Relaxed point defects in WS4B2 (P3m1)

Each is one defect in a periodic cell, named by the atoms that it adds and removes. Nearby atoms may have rearranged, and its site needn't be the most stable one. Unless it was free, the lattice is the bulk crystal's, which may come from another functional.

One W vacancy (B24S48W11, charge -2), relaxed in r2SCAN+rVV10:
83
Lattice="9.3236 5.383 0 0 10.7659 0 0 0 13.0705" pbc="T T T"
W 1.555 2.688 0.013
W 4.624 2.681 0.008
W 6.196 5.271 0.007
W 3.093 5.392 0.008
W 1.592 8.109 0.006
W 4.694 8.056 0.007
W 7.861 8.151 0.01
W 3.097 10.734 0.007
W 6.207 10.773 0.008
W 9.312 10.807 0.009
W 7.766 13.461 0.007
S 6.295 7.132 1.548
S 1.522 9.891 1.536
S 1.542 4.504 1.585
S 4.612 4.464 1.599
S 7.708 4.467 1.58
S 0.007 7.225 1.586
S 3.141 7.175 1.596
S 9.309 7.235 1.584
S 4.681 9.846 1.593
S 7.768 9.927 1.605
S 3.078 12.538 1.594
S 6.197 12.564 1.583
S 0.001 0.001 4.841
S 1.556 2.692 4.843
S 4.663 2.692 4.845
S 0.002 5.384 4.845
S 3.108 5.384 4.845
S 6.216 5.384 4.841
S 1.556 8.076 4.842
S 4.664 8.075 4.843
S 7.771 8.076 4.841
S 3.109 10.766 4.842
S 6.217 10.767 4.845
S 7.772 13.457 4.843
B 0.004 1.793 5.667
B 1.558 4.484 5.668
B 4.667 4.486 5.667
B 0.005 7.178 5.669
B 3.112 7.178 5.668
B 6.221 7.176 5.669
B 1.557 9.869 5.668
B 4.665 9.868 5.668
B 7.774 9.867 5.668
B 3.111 12.559 5.669
B 6.222 12.561 5.667
B 7.775 15.252 5.667
B 0.004 1.794 7.363
B 1.556 4.486 7.362
B 4.666 4.484 7.361
B 0.004 7.181 7.364
B 3.113 7.178 7.363
B 6.223 7.175 7.363
B 1.557 9.869 7.364
B 4.665 9.867 7.363
B 7.774 9.869 7.362
B 3.109 12.557 7.363
B 6.218 12.562 7.362
B 7.773 15.252 7.363
S 0.006 3.589 8.188
S 3.113 3.587 8.185
S 1.561 6.279 8.186
S 4.67 6.278 8.187
S 7.778 6.278 8.19
S 0.007 8.971 8.191
S 3.116 8.97 8.19
S 6.224 8.969 8.187
S 1.56 11.661 8.191
S 4.669 11.661 8.186
S 7.776 11.664 8.185
S 6.22 14.353 8.187
S 1.54 4.499 11.505
S 4.613 4.463 11.488
S 7.712 4.468 11.507
S 6.296 7.133 11.538
S 0.006 7.223 11.499
S 3.141 7.174 11.489
S 9.308 7.218 11.523
S 4.68 9.846 11.493
S 1.531 9.885 11.537
S 7.77 9.923 11.485
S 3.075 12.54 11.496
S 6.196 12.564 11.503

One W vacancy (B24S48W11, charge -4, atomic moments summing to 1.6 μB), loosely relaxed in r2SCAN+rVV10:
83
Lattice="9.3236 5.383 0 0 10.7659 0 0 0 13.0705" pbc="T T T"
W 1.549 2.699 0.018
W 4.631 2.689 0.016
W 6.191 5.324 0.015
W 3.095 5.393 0.015
W 1.599 8.096 0.015
W 4.681 8.063 0.015
W 7.822 8.13 0.015
W 3.109 10.76 0.015
W 6.206 10.77 0.015
W 9.31 10.799 0.016
W 7.736 13.469 0.017
S 3.08 1.782 1.599
S 1.54 4.502 1.599
S 4.631 4.474 1.608
S 7.741 4.481 1.587
S 0.003 7.228 1.584
S 3.134 7.174 1.609
S 6.266 7.155 1.57
S 9.315 7.186 1.579
S 1.534 9.88 1.561
S 4.671 9.857 1.602
S 7.769 9.907 1.611
S 6.193 12.563 1.601
S 1.555 2.69 4.832
S 0.002 5.384 4.837
S 3.109 5.382 4.835
S 6.218 5.383 4.832
S 1.555 8.076 4.832
S 4.665 8.073 4.834
S 7.771 8.073 4.832
S 0.002 10.766 4.831
S 3.108 10.766 4.832
S 6.217 10.766 4.835
S 4.662 13.456 4.836
S 7.772 13.458 4.832
B 0.006 1.79 5.663
B 1.56 4.481 5.662
B 4.67 4.484 5.661
B 0.007 7.178 5.666
B 3.113 7.177 5.662
B 6.224 7.174 5.666
B 1.558 9.868 5.663
B 4.666 9.866 5.662
B 7.776 9.864 5.661
B 3.112 12.556 5.666
B 6.224 12.559 5.662
B 7.778 15.25 5.663
B 0.003 1.793 7.359
B 1.556 4.485 7.355
B 4.667 4.483 7.355
B 0.004 7.182 7.358
B 3.112 7.178 7.355
B 6.223 7.174 7.358
B 1.557 9.868 7.359
B 4.664 9.866 7.355
B 7.775 9.868 7.355
B 3.106 12.556 7.358
B 6.218 12.561 7.355
B 7.773 15.251 7.359
S 0.008 3.587 8.187
S 3.115 3.586 8.182
S 1.563 6.278 8.183
S 4.671 6.276 8.184
S 7.78 6.276 8.192
S 0.008 8.97 8.192
S 3.117 8.968 8.188
S 6.226 8.968 8.184
S 1.561 11.659 8.193
S 4.67 11.659 8.182
S 7.778 11.661 8.182
S 6.222 14.35 8.186
S 3.079 1.783 11.504
S 1.538 4.499 11.504
S 4.631 4.473 11.495
S 7.745 4.484 11.519
S 0.002 7.228 11.518
S 3.134 7.174 11.492
S 6.267 7.154 11.533
S 9.315 7.178 11.531
S 1.536 9.879 11.535
S 4.67 9.857 11.499
S 7.77 9.907 11.492
S 6.193 12.565 11.502

One W vacancy (B24S48W11, charge -1, atomic moments summing to 0.8 μB), relaxed in r2SCAN+rVV10:
83
Lattice="9.3236 5.383 0 0 10.7659 0 0 0 13.0705" pbc="T T T"
W 1.531 2.705 0.009
W 4.623 2.682 0.006
W 6.202 5.309 0.008
W 3.095 5.396 0.005
W 1.608 8.112 0.002
W 4.691 8.058 0.005
W 7.84 8.125 0.009
W 3.106 10.733 0.002
W 6.205 10.767 0.005
W 9.315 10.808 0.006
W 7.727 13.481 0.003
S 3.07 1.776 1.582
S 1.541 4.517 1.586
S 4.622 4.47 1.592
S 7.712 4.463 1.584
S 6.28 7.144 1.564
S 3.143 7.175 1.597
S 9.319 7.218 1.582
S 4.68 9.847 1.593
S 1.545 9.874 1.551
S 7.771 9.915 1.595
S 6.183 12.555 1.584
S 9.321 12.623 1.57
S 0.002 0 4.844
S 1.557 2.691 4.845
S 0.002 5.384 4.847
S 3.11 5.383 4.846
S 6.217 5.383 4.845
S 1.556 8.075 4.845
S 4.664 8.074 4.846
S 7.771 8.075 4.845
S 3.11 10.766 4.845
S 6.218 10.766 4.846
S 4.663 13.457 4.847
S 7.772 13.457 4.845
B 0.005 1.792 5.669
B 1.559 4.483 5.669
B 4.668 4.485 5.669
B 0.005 7.177 5.67
B 3.112 7.177 5.669
B 6.221 7.176 5.67
B 1.557 9.868 5.669
B 4.666 9.868 5.669
B 7.774 9.867 5.669
B 3.112 12.558 5.67
B 6.222 12.56 5.669
B 7.775 15.251 5.669
B 0.004 1.793 7.366
B 1.556 4.485 7.365
B 4.666 4.484 7.365
B 0.004 7.18 7.366
B 3.114 7.177 7.365
B 6.223 7.175 7.366
B 1.558 9.868 7.366
B 4.666 9.866 7.365
B 7.775 9.868 7.365
B 3.109 12.557 7.366
B 6.219 12.561 7.364
B 7.774 15.251 7.366
S 0.007 3.588 8.189
S 3.114 3.586 8.187
S 1.562 6.279 8.188
S 4.67 6.277 8.188
S 7.778 6.278 8.191
S 0.007 8.971 8.191
S 3.116 8.969 8.189
S 6.224 8.969 8.188
S 1.56 11.661 8.191
S 4.669 11.66 8.188
S 7.776 11.663 8.188
S 6.221 14.352 8.189
S 3.068 1.778 11.5
S 1.539 4.513 11.499
S 4.625 4.47 11.492
S 7.72 4.464 11.504
S 6.282 7.143 11.522
S 3.147 7.173 11.483
S 9.319 7.199 11.521
S 4.683 9.845 11.488
S 1.561 9.865 11.509
S 7.772 9.91 11.49
S 6.182 12.555 11.497
S 9.321 12.621 11.508

One W vacancy (B24S48W11, charge -3, atomic moments summing to 0.8 μB), relaxed in r2SCAN+rVV10:
83
Lattice="9.3236 5.383 0 0 10.7659 0 0 0 13.0705" pbc="T T T"
W 1.558 2.71 0.018
W 4.624 2.685 0.014
W 6.197 5.281 0.013
W 3.092 5.4 0.014
W 1.578 8.102 0.011
W 4.692 8.057 0.012
W 7.856 8.149 0.014
W 3.093 10.756 0.012
W 6.199 10.772 0.013
W 9.311 10.806 0.014
W 7.745 13.45 0.015
S -0.001 1.839 1.57
S 1.544 4.516 1.6
S 4.615 4.471 1.605
S 7.724 4.464 1.571
S 6.291 7.138 1.558
S 0.007 7.223 1.592
S 3.133 7.184 1.598
S 1.529 9.882 1.562
S 4.667 9.851 1.592
S 7.763 9.924 1.61
S 3.081 12.541 1.6
S 6.186 12.557 1.601
S 1.556 2.69 4.836
S 0.002 5.383 4.839
S 3.109 5.382 4.839
S 6.217 5.383 4.835
S 1.556 8.075 4.835
S 4.665 8.073 4.837
S 7.771 8.074 4.836
S 0.002 10.765 4.834
S 3.109 10.765 4.835
S 6.217 10.766 4.839
S 4.664 13.456 4.839
S 7.772 13.457 4.836
B 0.005 1.791 5.664
B 1.558 4.482 5.664
B 4.668 4.485 5.663
B 0.006 7.178 5.666
B 3.112 7.177 5.663
B 6.222 7.175 5.665
B 1.558 9.868 5.664
B 4.665 9.867 5.663
B 7.775 9.866 5.664
B 3.111 12.557 5.666
B 6.222 12.56 5.664
B 7.776 15.25 5.663
B 0.005 1.793 7.36
B 1.556 4.484 7.358
B 4.667 4.483 7.357
B 0.005 7.181 7.359
B 3.114 7.177 7.357
B 6.224 7.174 7.359
B 1.558 9.867 7.36
B 4.665 9.865 7.357
B 7.775 9.867 7.358
B 3.108 12.556 7.359
B 6.219 12.56 7.358
B 7.774 15.25 7.359
S 0.007 3.588 8.187
S 3.115 3.586 8.183
S 1.562 6.278 8.184
S 4.671 6.277 8.184
S 7.779 6.277 8.189
S 0.008 8.97 8.19
S 3.117 8.968 8.188
S 6.224 8.968 8.184
S 1.561 11.66 8.19
S 4.669 11.659 8.183
S 7.777 11.662 8.183
S 6.221 14.351 8.186
S 0 1.826 11.546
S 3.078 1.778 11.5
S 1.542 4.512 11.501
S 4.616 4.47 11.494
S 7.73 4.465 11.532
S 6.293 7.137 11.539
S 0.004 7.222 11.506
S 3.134 7.182 11.498
S 1.54 9.876 11.517
S 4.668 9.851 11.503
S 7.765 9.922 11.491
S 6.186 12.559 11.498

One B vacancy (B23S48W12, charge -1), loosely relaxed in r2SCAN+rVV10:
83
Lattice="9.3236 5.383 0 0 10.7659 0 0 0 13.0705" pbc="T T T"
S 3.095 1.796 1.56
S 1.539 4.486 1.56
S 4.65 4.493 1.559
S 7.764 4.499 1.561
S 3.098 7.184 1.559
S 6.214 7.184 1.561
S 9.317 7.181 1.563
S 1.546 9.877 1.56
S 4.656 9.87 1.56
S 7.762 9.868 1.561
S 6.204 12.566 1.559
S 9.311 12.569 1.559
S 0.006 5.397 4.872
S 3.104 5.375 4.859
S 6.202 5.368 4.867
S 1.56 8.078 4.86
S 4.673 8.065 4.856
S 7.766 8.074 4.947
S 3.13 10.752 4.873
S 6.229 10.757 4.859
S 4.658 13.447 4.86
S 7.772 13.457 4.855
S 1.563 2.69 4.966
S 0.003 10.749 4.954
B 0.001 1.784 5.46
B 1.555 4.526 5.725
B 4.65 4.468 5.698
B 6.188 7.145 5.714
B 0.009 7.193 5.699
B 3.118 7.172 5.683
B 1.604 9.846 5.722
B 4.689 9.852 5.701
B 7.786 9.906 5.722
B 3.151 12.526 5.726
B 6.223 12.553 5.683
B 7.734 15.224 5.715
B 1.51 4.51 7.424
B 4.641 4.465 7.401
B 7.729 4.511 7.413
B 6.233 7.115 7.411
B 0.007 7.206 7.401
B 3.119 7.177 7.382
B 4.698 9.848 7.403
B 1.606 9.898 7.42
B 7.834 9.884 7.42
B 3.11 12.5 7.424
B 6.224 12.554 7.382
S 7.742 6.247 8.139
S 0.016 3.648 8.175
S 3.097 3.571 8.203
S 1.578 6.324 8.2
S 4.639 6.26 8.196
S 3.149 8.938 8.202
S 0.009 8.992 8.2
S 6.251 8.95 8.201
S 1.617 11.628 8.17
S 4.717 11.646 8.201
S 7.774 11.696 8.198
S 6.193 14.32 8.198
S 3.1 1.796 11.459
S 1.54 4.493 11.46
S 4.649 4.495 11.462
S 7.759 4.495 11.459
S 3.097 7.184 11.461
S 6.207 7.182 11.459
S 9.317 7.182 11.456
S 1.549 9.873 11.458
S 4.656 9.87 11.459
S 7.76 9.875 11.458
S 6.204 12.567 11.462
S 9.309 12.569 11.461
W 1.544 2.697 13.043
W 4.643 2.701 13.046
W 3.085 5.39 13.046
W 6.199 5.391 13.046
W 9.317 5.389 13.043
W 1.538 8.082 13.045
W 4.653 8.075 13.046
W 7.765 8.079 13.043
W 3.103 10.767 13.045
W 6.206 10.774 13.045
W 9.306 10.778 13.046
W 7.75 13.473 13.046

One B vacancy (B23S48W12, charge -3), loosely relaxed in r2SCAN+rVV10:
83
Lattice="9.3236 5.383 0 0 10.7659 0 0 0 13.0705" pbc="T T T"
S 3.09 1.813 1.551
S 1.533 4.508 1.558
S 4.635 4.506 1.564
S 7.741 4.503 1.565
S 3.085 7.194 1.563
S 6.197 7.198 1.562
S 9.297 7.195 1.56
S 1.532 9.886 1.565
S 4.635 9.886 1.564
S 7.747 9.887 1.563
S 6.189 12.582 1.564
S 9.302 12.579 1.56
S 1.684 2.511 4.559
S 0.005 10.592 4.75
S 9.246 10.803 4.805
S 6.238 5.399 4.888
S 1.619 8.03 4.902
S 4.707 8.023 4.9
S 3.141 10.728 4.857
S 6.204 10.757 4.931
S 7.775 13.403 4.875
S 4.733 13.456 4.884
S 7.911 8.178 4.99
S 3.015 5.279 5.081
B 1.274 4.194 5.492
B 3.156 12.55 5.634
B 7.836 15.212 5.638
B 0.045 7.169 5.706
B 6.305 7.185 5.731
B 4.663 9.833 5.699
B 1.526 9.869 5.657
B 6.252 12.543 5.721
B 4.68 4.462 5.75
B 3.105 7.12 5.777
B 7.768 9.926 5.774
B 0.385 2.763 6.007
B 7.823 15.263 7.334
B 3.161 1.855 7.358
B 4.69 4.44 7.445
B 0.09 7.183 7.418
B 6.258 7.187 7.418
B 1.563 9.917 7.364
B 4.666 9.866 7.388
B 6.267 12.571 7.419
B 0.126 2.032 7.52
B 3.087 7.196 7.468
B 7.822 9.883 7.512
S 7.86 6.291 8.106
S 1.625 0.951 8.202
S 3.209 3.546 8.222
S 4.702 6.277 8.231
S 0.027 9.022 8.177
S 3.124 9.032 8.209
S 6.187 8.99 8.214
S 4.702 11.654 8.171
S 6.302 14.379 8.207
S 1.581 6.36 8.258
S 7.813 11.708 8.256
S 9.131 8.966 8.588
S 3.086 1.812 11.456
S 1.537 4.506 11.455
S 4.641 4.505 11.454
S 7.748 4.505 11.462
S 3.087 7.2 11.456
S 6.198 7.196 11.456
S 9.302 7.184 11.463
S 1.528 9.887 11.458
S 4.639 9.889 11.464
S 7.737 9.895 11.466
S 6.191 12.579 11.462
S 9.302 12.582 11.459
W 1.531 2.709 13.043
W 4.645 2.709 13.04
W 3.095 5.404 13.04
W 6.195 5.399 13.045
W 1.537 8.093 13.043
W 4.65 8.086 13.045
W 7.756 8.094 13.04
W 3.09 10.783 13.043
W 9.307 10.78 13.041
W 7.755 13.474 13.047
W 9.305 5.393 13.053
W 6.194 10.783 13.054

One B vacancy (B23S48W12, charge -2, atomic moments summing to 0.5 μB), relaxed in r2SCAN+rVV10:
83
Lattice="9.3236 5.383 0 0 10.7659 0 0 0 13.0705" pbc="T T T"
S 3.093 1.8 1.56
S 1.542 4.49 1.559
S 4.654 4.491 1.561
S 7.761 4.493 1.559
S 3.099 7.182 1.562
S 6.21 7.182 1.561
S 9.314 7.182 1.557
S 1.541 9.878 1.561
S 4.648 9.875 1.562
S 7.761 9.871 1.561
S 6.206 12.564 1.562
S 9.315 12.564 1.562
S 1.572 2.694 4.877
S 0.007 5.388 4.874
S 3.106 5.375 4.868
S 6.215 5.374 4.873
S 1.561 8.08 4.868
S 4.677 8.065 4.87
S 7.766 8.076 4.873
S 0.006 10.749 4.877
S 3.122 10.758 4.876
S 6.231 10.757 4.87
S 4.661 13.448 4.868
S 7.776 13.462 4.869
B 0.008 1.79 5.501
B 1.551 4.492 5.719
B 4.66 4.473 5.699
B 7.763 4.485 5.719
B 0.01 7.186 5.699
B 3.117 7.172 5.686
B 6.223 7.156 5.717
B 1.577 9.87 5.719
B 4.682 9.857 5.701
B 7.792 9.873 5.717
B 3.119 12.54 5.719
B 6.225 12.555 5.686
B 1.505 4.493 7.418
B 4.643 4.466 7.399
B 7.739 4.525 7.418
B 6.249 7.116 7.416
B 0.008 7.203 7.399
B 3.116 7.174 7.381
B 4.695 9.85 7.4
B 1.597 9.911 7.417
B 7.839 9.87 7.416
B 3.094 12.503 7.417
B 6.223 12.554 7.381
S 3.095 3.57 8.201
S 0.014 3.674 8.235
S 7.703 6.226 8.236
S 1.576 6.317 8.196
S 4.636 6.263 8.193
S 3.145 8.938 8.195
S 0.009 8.993 8.201
S 6.252 8.951 8.201
S 1.639 11.615 8.233
S 4.711 11.648 8.196
S 7.772 11.693 8.194
S 6.195 14.318 8.195
S 9.314 7.182 11.448
S 3.097 1.799 11.454
S 1.545 4.493 11.455
S 4.651 4.49 11.46
S 7.759 4.489 11.455
S 3.099 7.183 11.463
S 6.205 7.182 11.455
S 1.543 9.874 11.454
S 4.65 9.874 11.46
S 7.759 9.875 11.454
S 6.206 12.564 11.463
S 9.314 12.567 11.459
W 1.539 2.698 13.039
W 4.648 2.696 13.047
W 3.096 5.39 13.047
W 6.205 5.39 13.042
W 9.31 5.392 13.039
W 1.541 8.082 13.047
W 4.654 8.082 13.047
W 7.758 8.08 13.039
W 3.09 10.774 13.043
W 6.203 10.767 13.047
W 9.31 10.771 13.042
W 7.757 13.461 13.047

One S vacancy (B24S47W12, charge +2), loosely relaxed in r2SCAN+rVV10:
83
Lattice="9.3236 5.383 0 0 10.7659 0 0 0 13.0705" pbc="T T T"
W 1.553 2.691 0.016
W 4.657 2.69 0.012
W 3.107 5.385 0.015
W 6.21 5.385 0.015
W 9.319 5.383 0.015
W 1.549 8.082 0.013
W 4.653 8.076 0.015
W 7.767 8.074 0.013
W 3.105 10.767 0.015
W 6.211 10.769 0.015
W 9.322 10.767 0.016
W 7.767 13.459 0.015
S 3.101 1.799 1.603
S 1.544 4.491 1.6
S 4.651 4.486 1.601
S 7.758 4.491 1.601
S 3.094 7.182 1.602
S 6.205 7.183 1.599
S 9.312 7.183 1.6
S 1.544 9.873 1.603
S 4.652 9.873 1.602
S 7.759 9.872 1.599
S 6.204 12.566 1.602
S 9.316 12.567 1.601
S 1.556 2.69 4.805
S 3.115 5.379 4.841
S 6.214 5.389 4.843
S 4.659 8.068 4.84
S 0.003 10.762 4.805
S 3.11 10.765 4.802
S 6.22 10.771 4.837
S 9.316 10.763 4.842
S 7.778 13.451 4.841
S 1.556 8.064 4.915
S 7.763 8.078 4.916
S 4.671 13.46 4.913
B 0.07 1.753 5.62
B 1.557 4.483 5.646
B 1.559 9.941 5.622
B 4.666 9.867 5.645
B 3.05 12.522 5.621
B 7.773 15.248 5.646
B 4.667 4.506 5.688
B 3.131 7.159 5.688
B 6.196 7.167 5.689
B 7.767 9.891 5.689
B 6.241 12.548 5.686
B 9.309 12.544 5.688
B 9.022 7.351 7.229
B 1.56 9.519 7.233
B 3.41 12.729 7.235
B 1.557 4.46 7.334
B 4.644 9.879 7.333
B 7.794 15.26 7.334
B 4.712 4.519 7.391
B 3.123 7.112 7.389
B 6.164 7.198 7.392
B 7.725 9.903 7.391
B 9.319 12.5 7.391
B 6.279 12.58 7.388
S 3.117 3.555 8.165
S 1.561 6.235 8.198
S 7.793 6.297 8.163
S 9.319 8.943 8.163
S 0.035 8.979 8.163
S 3.086 8.974 8.164
S 6.184 8.99 8.203
S 4.647 11.681 8.164
S 6.257 14.371 8.197
S 4.665 6.273 8.256
S 7.775 11.665 8.255
S 3.096 1.794 11.498
S 1.546 4.486 11.504
S 4.652 4.486 11.502
S 7.762 4.491 11.503
S 3.097 7.182 11.502
S 6.207 7.181 11.503
S 9.321 7.178 11.502
S 1.546 9.879 11.499
S 4.651 9.874 11.503
S 7.762 9.872 11.503
S 6.206 12.564 11.501
S 9.316 12.566 11.502

One S vacancy (B24S47W12, charge -2), loosely relaxed in r2SCAN+rVV10:
83
Lattice="9.3236 5.383 0 0 10.7659 0 0 0 13.0705" pbc="T T T"
W 3.077 10.739 0.011
W 9.295 10.778 0.004
W 7.875 8.152 0.072
W 0.064 10.792 0.113
S 4.645 4.479 1.533
S 3.058 1.813 1.555
S 1.548 4.462 1.563
S 7.752 4.477 1.599
S 3.105 7.152 1.552
S 6.223 7.189 1.58
S 1.573 9.825 1.628
S 4.668 9.866 1.564
S 7.742 9.905 1.614
S 6.181 12.569 1.552
S 9.309 12.573 1.577
S 9.297 7.165 1.7
S 1.555 2.692 4.85
S 4.661 8.074 4.849
S 7.767 8.076 4.849
S -0.001 10.764 4.849
S 4.661 2.691 4.851
S 0 5.381 4.854
S 3.107 5.38 4.852
S 6.214 5.382 4.85
S 1.554 8.072 4.851
S 3.108 10.767 4.851
S 6.215 10.767 4.852
S 7.769 13.456 4.852
B 0.003 1.793 5.67
B 1.556 4.483 5.679
B 4.665 4.484 5.677
B 0.003 7.175 5.676
B 3.111 7.175 5.675
B 6.218 7.176 5.675
B 1.556 9.868 5.675
B 4.664 9.868 5.675
B 7.772 9.866 5.677
B 3.109 12.559 5.677
B 6.217 12.559 5.676
B 7.772 15.25 5.675
B 0.001 1.793 7.364
B 1.555 4.483 7.373
B 4.664 4.484 7.371
B 0.002 7.176 7.37
B 3.11 7.176 7.369
B 6.218 7.176 7.37
B 1.555 9.868 7.369
B 4.662 9.867 7.369
B 7.771 9.867 7.372
B 3.108 12.559 7.372
B 6.217 12.559 7.371
B 7.772 15.251 7.37
S 0.004 3.581 8.196
S 3.114 3.586 8.197
S 1.559 6.278 8.195
S 4.668 6.279 8.195
S 7.777 6.28 8.195
S 0.005 8.969 8.193
S 3.112 8.969 8.193
S 6.219 8.969 8.195
S 1.555 11.661 8.196
S 4.666 11.661 8.195
S 7.774 11.66 8.194
S 6.222 14.353 8.195
S 2.98 1.779 11.49
S 1.472 4.432 11.464
S 4.671 4.494 11.466
S 7.851 4.572 11.527
S 3.108 7.181 11.459
S 6.334 7.216 11.524
S 7.815 9.832 11.465
S 1.513 9.929 11.488
S 4.647 9.871 11.481
S 6.204 12.57 11.455
S 9.309 12.567 11.481
W 4.628 2.686 13.032
W 3.085 5.37 13.028
W 6.218 10.771 13.046
W 1.372 2.654 13.066
W 6.236 5.397 13.067
W 1.546 8.079 13.057
W 4.665 8.076 13.058
W 7.757 13.47 13.061

One S vacancy (B24S47W12, charge +1, atomic moments summing to 0.5 μB), relaxed in r2SCAN+rVV10:
83
Lattice="9.3236 5.383 0 0 10.7659 0 0 0 13.0705" pbc="T T T"
W 1.544 2.696 0.011
W 4.651 2.694 0.007
W 3.098 5.389 0.009
W 6.204 5.388 0.008
W 9.311 5.389 0.011
W 1.543 8.083 0.007
W 4.65 8.08 0.008
W 7.76 8.078 0.007
W 3.096 10.771 0.01
W 6.206 10.769 0.009
W 9.314 10.771 0.009
W 7.759 13.462 0.009
S 3.099 1.8 1.594
S 1.544 4.492 1.594
S 4.651 4.489 1.593
S 7.758 4.489 1.594
S 3.097 7.183 1.593
S 6.206 7.182 1.592
S 9.312 7.183 1.594
S 1.543 9.873 1.594
S 4.653 9.873 1.593
S 7.76 9.873 1.593
S 6.205 12.565 1.593
S 9.315 12.566 1.593
S 1.558 2.685 4.824
S 3.115 5.376 4.849
S 4.661 8.069 4.849
S 0.007 10.765 4.824
S 3.109 10.764 4.823
S 6.218 10.768 4.849
S 7.779 13.453 4.85
S 6.22 5.386 4.851
S 1.558 8.06 4.864
S 7.763 8.078 4.866
S 9.322 10.76 4.851
S 4.675 13.459 4.864
B 0.046 1.768 5.642
B 1.56 9.907 5.64
B 3.078 12.535 5.639
B 1.559 4.477 5.66
B 4.669 4.488 5.68
B 0.002 7.169 5.681
B 3.12 7.165 5.681
B 6.214 7.174 5.682
B 4.664 9.867 5.659
B 7.771 9.872 5.682
B 6.231 12.555 5.681
B 7.779 15.251 5.66
B 9.116 7.297 7.284
B 1.559 9.618 7.283
B 3.329 12.682 7.282
B 1.558 4.46 7.351
B 4.693 4.499 7.381
B 0.005 7.144 7.382
B 3.116 7.135 7.382
B 6.194 7.191 7.384
B 4.644 9.878 7.351
B 7.745 9.881 7.383
B 6.255 12.573 7.381
B 7.793 15.26 7.351
S 0.008 3.554 8.185
S 3.109 3.55 8.184
S 1.562 6.247 8.199
S 4.666 6.269 8.223
S 7.804 6.29 8.185
S 0.033 8.989 8.185
S 3.088 8.984 8.183
S 6.197 8.983 8.204
S 4.64 11.673 8.183
S 7.779 11.667 8.223
S 6.248 14.364 8.198
S 3.093 1.796 11.494
S 1.544 4.489 11.497
S 4.651 4.489 11.495
S 7.761 4.491 11.497
S 3.097 7.183 11.495
S 6.206 7.181 11.495
S 9.318 7.18 11.495
S 1.544 9.88 11.494
S 4.65 9.875 11.497
S 7.761 9.873 11.495
S 6.205 12.564 11.495
S 9.314 12.566 11.495

One S vacancy (B24S47W12, charge -1, atomic moments summing to 0.9 μB), loosely relaxed in r2SCAN+rVV10:
83
Lattice="9.3236 5.383 0 0 10.7659 0 0 0 13.0705" pbc="T T T"
W 9.3 5.511 0.022
W 3.093 10.788 0
W 1.528 2.634 0.079
W 7.772 8.003 0.075
S 3.084 7.19 1.548
S 6.221 12.571 1.549
S 9.315 12.571 1.54
S 1.549 4.495 1.589
S 4.645 4.491 1.56
S 7.782 4.499 1.569
S 6.183 7.184 1.606
S 1.519 9.887 1.567
S 4.658 9.869 1.561
S 7.755 9.87 1.589
S 3.126 12.569 1.605
S 9.315 7.196 1.688
S 1.556 2.691 4.852
S 0 5.382 4.853
S 3.109 5.382 4.854
S 6.217 5.381 4.854
S 1.554 8.073 4.854
S 4.661 8.073 4.854
S 7.768 8.074 4.852
S 0.001 10.763 4.853
S 3.108 10.764 4.853
S 6.216 10.765 4.853
S 4.663 13.457 4.854
S 7.771 13.456 4.854
B 0.003 1.792 5.672
B 1.557 4.484 5.677
B 4.666 4.484 5.678
B 0.003 7.175 5.679
B 3.111 7.175 5.678
B 6.219 7.175 5.678
B 1.557 9.867 5.678
B 4.664 9.867 5.677
B 7.773 9.866 5.677
B 3.111 12.558 5.677
B 6.219 12.558 5.677
B 7.774 15.25 5.679
B 0.003 1.793 7.367
B 1.556 4.483 7.373
B 4.665 4.484 7.373
B 0.003 7.174 7.374
B 3.11 7.175 7.373
B 6.219 7.175 7.373
B 1.556 9.868 7.374
B 4.664 9.867 7.372
B 7.773 9.866 7.373
B 3.11 12.558 7.372
B 6.219 12.558 7.373
B 7.773 15.251 7.375
S 0.005 3.582 8.197
S 3.114 3.585 8.195
S 1.56 6.275 8.197
S 4.668 6.277 8.196
S 7.779 6.28 8.197
S 0.006 8.968 8.198
S 3.113 8.969 8.197
S 6.22 8.969 8.196
S 1.557 11.662 8.197
S 4.667 11.66 8.195
S 7.775 11.658 8.196
S 6.222 14.352 8.196
S 3.029 1.796 11.489
S 1.51 4.389 11.511
S 4.657 4.497 11.473
S 7.797 4.578 11.481
S 3.095 7.181 11.457
S 6.278 7.174 11.483
S 7.792 9.771 11.509
S 4.645 9.878 11.475
S 1.502 9.966 11.488
S 9.314 12.545 11.464
S 6.21 12.561 11.458
W 4.649 2.696 13.047
W 3.088 5.383 13.049
W 1.534 8.097 13.034
W 4.656 8.075 13.046
W 7.768 13.477 13.033
W 6.21 5.401 13.069
W 9.31 10.742 13.064
W 6.211 10.762 13.052
